Relaxed crystal structures

BiAs3O6 (P-3), relaxed in r2SCAN+rVV10:
{"group": "P-3", "cell": {"a": 6.684, "c": 8.852}, "sites": [["Bi", "2d", "1/3", "2/3", -0.0315], ["As", "6g", 0.0817, 0.3632, 0.3109], ["O", "6g", 0.0816, 0.3947, 0.112], ["O", "6g", 0.5476, 0.9243, 0.3543]]}

BiAsO3 (P21/c), relaxed in r2SCAN+rVV10:
{"group": "P2_1/n", "cell": {"a": 5.43, "b": 12.334, "c": 4.479, "beta": 95.21}, "sites": [["As", "4e", 0.273, 0.0793, 0.0428], ["Bi", "4e", 0.3276, 0.3535, 0.0225], ["O", "4e", 0.4816, 0.1907, 0.0724], ["O", "4e", 0.6963, 0.4264, 0.1488], ["O", "4e", 0.994, 0.1504, 0.0941]]}

BiAs3O6 (P-1), relaxed in r2SCAN+rVV10:
{"group": "P-1", "cell": {"a": 5.375, "b": 12.687, "c": 4.515, "alpha": 88.77, "beta": 95.49, "gamma": 89.86}, "sites": [["Bi", "2i", 0.3116, 0.3584, 0.0221], ["As", "2i", 0.763, 0.4096, 0.5328], ["As", "2i", 0.869, 0.1521, 0.506], ["As", "2i", 0.2675, 0.0913, 0.0581], ["O", "2i", 0.6897, 0.417, 0.1422], ["O", "2i", 0.4589, 0.3643, 0.5855], ["O", "2i", 0.9521, 0.2904, 0.5708], ["O", "2i", 0.4532, 0.204, 0.0833], ["O", "2i", 0.9728, 0.1489, 0.1408], ["O", "2i", 0.1657, 0.0985, 0.6653]]}

BiAs2PO6 (P-1), relaxed in r2SCAN+rVV10:
{"group": "P-1", "cell": {"a": 5.31, "b": 12.487, "c": 4.505, "alpha": 89.12, "beta": 95.44, "gamma": 90.69}, "sites": [["Bi", "2i", 0.3026, 0.355, 0.0216], ["As", "2i", 0.76, 0.4083, 0.5336], ["As", "2i", 0.8614, 0.1459, 0.5041], ["P", "2i", 0.2509, 0.0946, 0.046], ["O", "2i", 0.6899, 0.4134, 0.1418], ["O", "2i", 0.4504, 0.3622, 0.5836], ["O", "2i", 0.9441, 0.287, 0.5806], ["O", "2i", 0.4381, 0.1955, 0.071], ["O", "2i", 0.9886, 0.1499, 0.1474], ["O", "2i", 0.1553, 0.0938, 0.6891]]}

BiAsO3 (P-1), relaxed in r2SCAN+rVV10:
{"group": "P-1", "cell": {"a": 5.61, "b": 13.441, "c": 4.417, "alpha": 89.02, "beta": 92.9, "gamma": 90.34}, "sites": [["Bi", "2i", 0.3017, 0.3394, 0.0296], ["Bi", "2i", 0.7641, 0.4085, 0.5528], ["As", "2i", 0.8769, 0.1437, 0.511], ["As", "2i", 0.2613, 0.0876, 0.039], ["O", "2i", 0.6621, 0.3955, 0.0575], ["O", "2i", 0.4015, 0.3739, 0.5418], ["O", "2i", 0.949, 0.2715, 0.5649], ["O", "2i", 0.4391, 0.1964, 0.0618], ["O", "2i", 0.9753, 0.1386, 0.1289], ["O", "2i", 0.166, 0.0942, 0.6443]]}

BiReO5 (P-1), relaxed in r2SCAN+rVV10:
{"group": "P-1", "cell": {"a": 7.001, "b": 4.338, "c": 8.424, "alpha": 65.45, "beta": 91.57, "gamma": 78.3}, "sites": [["Bi", "2i", 0.1611, 0.0908, 0.1297], ["Re", "2i", 0.6921, 0.3462, 0.3147], ["O", "2i", 0.0843, 0.6635, 0.0693], ["O", "2i", 0.6651, 0.7417, 0.1288], ["O", "2i", 0.7157, 0.4069, 0.5019], ["O", "2i", 0.902, 0.0513, 0.3137], ["O", "2i", 0.4861, 0.1936, 0.3065]]}

BiReO5 (P-1), relaxed in r2SCAN+rVV10:
{"group": "P-1", "cell": {"a": 7.313, "b": 4.358, "c": 8.024, "alpha": 96.55, "beta": 66.31, "gamma": 75.01}, "sites": [["Bi", "2i", 0.9087, 0.8419, 0.1924], ["Re", "2i", 0.3317, 1.3439, 0.2896], ["O", "2i", 0.9496, 0.2924, 0.1015], ["O", "2i", 0.2728, 0.5725, 0.1418], ["O", "2i", 0.5773, 0.0282, 0.1715], ["O", "2i", 0.1347, 0.1815, 0.3872], ["O", "2i", 0.3324, 0.596, 0.469]]}

BiReO5 (P-1), relaxed in rev-vdW-DF2:
{"group": "P-1", "cell": {"a": 7.448, "b": 4.425, "c": 8.143, "alpha": 97.7, "beta": 67.82, "gamma": 74.31}, "sites": [["Bi", "2i", 0.9177, 0.8452, 0.1893], ["Re", "2i", 0.3342, 0.3434, 0.2978], ["O", "2i", 0.95, 0.2968, 0.1016], ["O", "2i", 0.2778, 0.5601, 0.1472], ["O", "2i", 0.5794, 0.0303, 0.1862], ["O", "2i", 0.1433, 0.1801, 0.3877], ["O", "2i", 0.3256, 0.6074, 0.4795]]}

BiReO5 (P-1), relaxed in r2SCAN+rVV10:
{"group": "P-1", "cell": {"a": 8.577, "b": 5.871, "c": 9.836, "alpha": 78.12, "beta": 102.53, "gamma": 82.41}, "sites": [["Bi", "2i", 0.0467, 0.7063, 0.1197], ["Bi", "2i", 0.3424, 0.2139, 0.0766], ["Re", "2i", 0.6072, 0.6283, 0.2906], ["Re", "2i", 0.1657, 0.1441, 0.3979], ["O", "2i", 0.1422, 0.0377, 0.0435], ["O", "2i", 0.1545, 0.512, 0.9836], ["O", "2i", 0.7302, 0.7777, 0.1967], ["O", "2i", 0.4254, 0.8192, 0.2693], ["O", "2i", 0.5563, 0.4212, 0.1946], ["O", "2i", 0.6921, 0.4891, 0.4668], ["O", "2i", 0.2757, 0.2739, 0.2768], ["O", "2i", 1.0802, -0.0774, 0.3394], ["O", "2i", 0.009, 0.3633, 0.3895], ["O", "2i", 0.2868, 1.0352, 0.5694]]}

BiTcO5 (P-1), relaxed in rev-vdW-DF2:
{"group": "P-1", "cell": {"a": 7.429, "b": 4.409, "c": 8.1, "alpha": 97.33, "beta": 67.89, "gamma": 73.77}, "sites": [["Bi", "2i", 0.9177, 0.8431, 0.1907], ["Tc", "2i", 0.3345, 0.3369, 0.2984], ["O", "2i", 0.9492, 0.2969, 0.1017], ["O", "2i", 0.2796, 0.5551, 0.1481], ["O", "2i", 0.5796, 0.0244, 0.1876], ["O", "2i", 0.1448, 0.1757, 0.3857], ["O", "2i", 0.3249, 0.5967, 0.4798]]}

BiTcO5 (P-1), relaxed in rev-vdW-DF2:
{"group": "P-1", "cell": {"a": 7.586, "b": 8.65, "c": 8.641, "alpha": 108.99, "beta": 108.69, "gamma": 105.83}, "sites": [["Bi", "2i", 0.063, 0.1891, 0.2048], ["Bi", "2i", 0.1344, 0.1846, 0.7192], ["Tc", "2i", 0.2984, 0.7033, 0.2244], ["Tc", "2i", 0.4048, 0.7058, 0.7626], ["O", "2i", 0.0369, 0.0978, 0.4183], ["O", "2i", 0.0593, 0.0992, 0.9231], ["O", "2i", 0.152, 0.6424, 0.9981], ["O", "2i", 0.1752, 0.783, 0.3518], ["O", "2i", 0.2184, 0.5042, 0.5821], ["O", "2i", 0.2967, 0.8546, 0.8214], ["O", "2i", 0.3235, 0.52, 0.2483], ["O", "2i", 0.4029, 0.2015, 0.2943], ["O", "2i", 0.4597, 0.1343, 0.6966], ["O", "2i", 0.4917, 0.3338, 0.0547]]}

BiTcO5 (P-1), relaxed in rev-vdW-DF2:
{"group": "P-1", "cell": {"a": 7.158, "b": 8.63, "c": 8.549, "alpha": 95.46, "beta": 104.01, "gamma": 95.97}, "sites": [["Bi", "2i", 0.1348, 0.8991, 0.1552], ["Bi", "2i", 0.0918, 0.3983, 1.1695], ["Tc", "2i", 0.7451, 0.8287, 0.396], ["Tc", "2i", 0.5624, 0.2712, 0.1458], ["O", "2i", 0.0329, 0.1362, 0.096], ["O", "2i", 0.0731, 0.6374, 1.0774], ["O", "2i", 0.5011, 0.7643, 0.3327], ["O", "2i", 0.7824, 0.3865, 0.2409], ["O", "2i", 0.8388, 0.8512, 0.2258], ["O", "2i", 0.8587, 0.6946, 0.5081], ["O", "2i", 0.4812, 0.163, 0.2792], ["O", "2i", 0.3868, 0.3917, 0.0764], ["O", "2i", 0.5944, 0.1457, -0.0113], ["O", "2i", 0.7851, 0.007, 0.5159]]}

BiTcO5 (P-1), relaxed in r2SCAN+rVV10:
{"group": "P-1", "cell": {"a": 7.066, "b": 8.503, "c": 8.418, "alpha": 96.7, "beta": 106.06, "gamma": 96.33}, "sites": [["Bi", "2i", 0.147, 0.9045, 0.1552], ["Bi", "2i", 0.0992, 0.4061, 0.1753], ["Tc", "2i", 0.7639, 0.8197, 0.3906], ["Tc", "2i", 0.5628, 0.2872, 0.1443], ["O", "2i", 0.0325, 0.1386, 0.1001], ["O", "2i", 0.0793, 0.6398, 0.0761], ["O", "2i", 0.5238, 0.7267, 0.3203], ["O", "2i", 0.787, 0.4128, 0.2334], ["O", "2i", 0.8533, 0.8524, 0.2209], ["O", "2i", 0.9052, 0.7045, 0.5128], ["O", "2i", 0.4916, 0.1936, 0.2902], ["O", "2i", 0.3773, 0.3982, 0.0647], ["O", "2i", 0.5869, 0.1471, 0.9915], ["O", "2i", 0.7755, 0.0006, 0.5081]]}

BiTcO5 (P-1), relaxed in r2SCAN+rVV10:
{"group": "P-1", "cell": {"a": 7.52, "b": 8.431, "c": 8.553, "alpha": 109.64, "beta": 108.82, "gamma": 105.3}, "sites": [["Bi", "2i", 0.0658, 0.192, 0.208], ["Bi", "2i", 0.1343, 0.1889, 0.7214], ["Tc", "2i", 0.2994, 0.7024, 0.2245], ["Tc", "2i", 0.4075, 0.7164, 0.7707], ["O", "2i", 0.0393, 0.0984, 0.4198], ["O", "2i", 0.0527, 0.1012, 0.9221], ["O", "2i", 0.1532, 0.6373, 0.9953], ["O", "2i", 0.1697, 0.7746, 0.3512], ["O", "2i", 0.2199, 0.5103, 0.5891], ["O", "2i", 0.2983, 0.8688, 0.8301], ["O", "2i", 0.3369, 0.5197, 0.2492], ["O", "2i", 0.4011, 0.1927, 0.2878], ["O", "2i", 0.4634, 0.1252, 0.691], ["O", "2i", 0.4884, 0.3222, 0.0451]]}

BiTcO5 (P-1), relaxed in r2SCAN+rVV10:
{"group": "P-1", "cell": {"a": 4.334, "b": 6.922, "c": 7.711, "alpha": 81.79, "beta": 83.61, "gamma": 78.11}, "sites": [["Bi", "2i", 0.2791, 0.8361, 0.1283], ["Tc", "2i", 0.1629, 0.6919, 0.6843], ["O", "2i", 0.0029, 0.4865, 0.6905], ["O", "2i", 0.1306, 0.0964, 0.3134], ["O", "2i", 0.2324, 0.0859, 0.9314], ["O", "2i", 0.3696, 0.663, 0.8697], ["O", "2i", 0.4096, 0.7159, 0.4992]]}
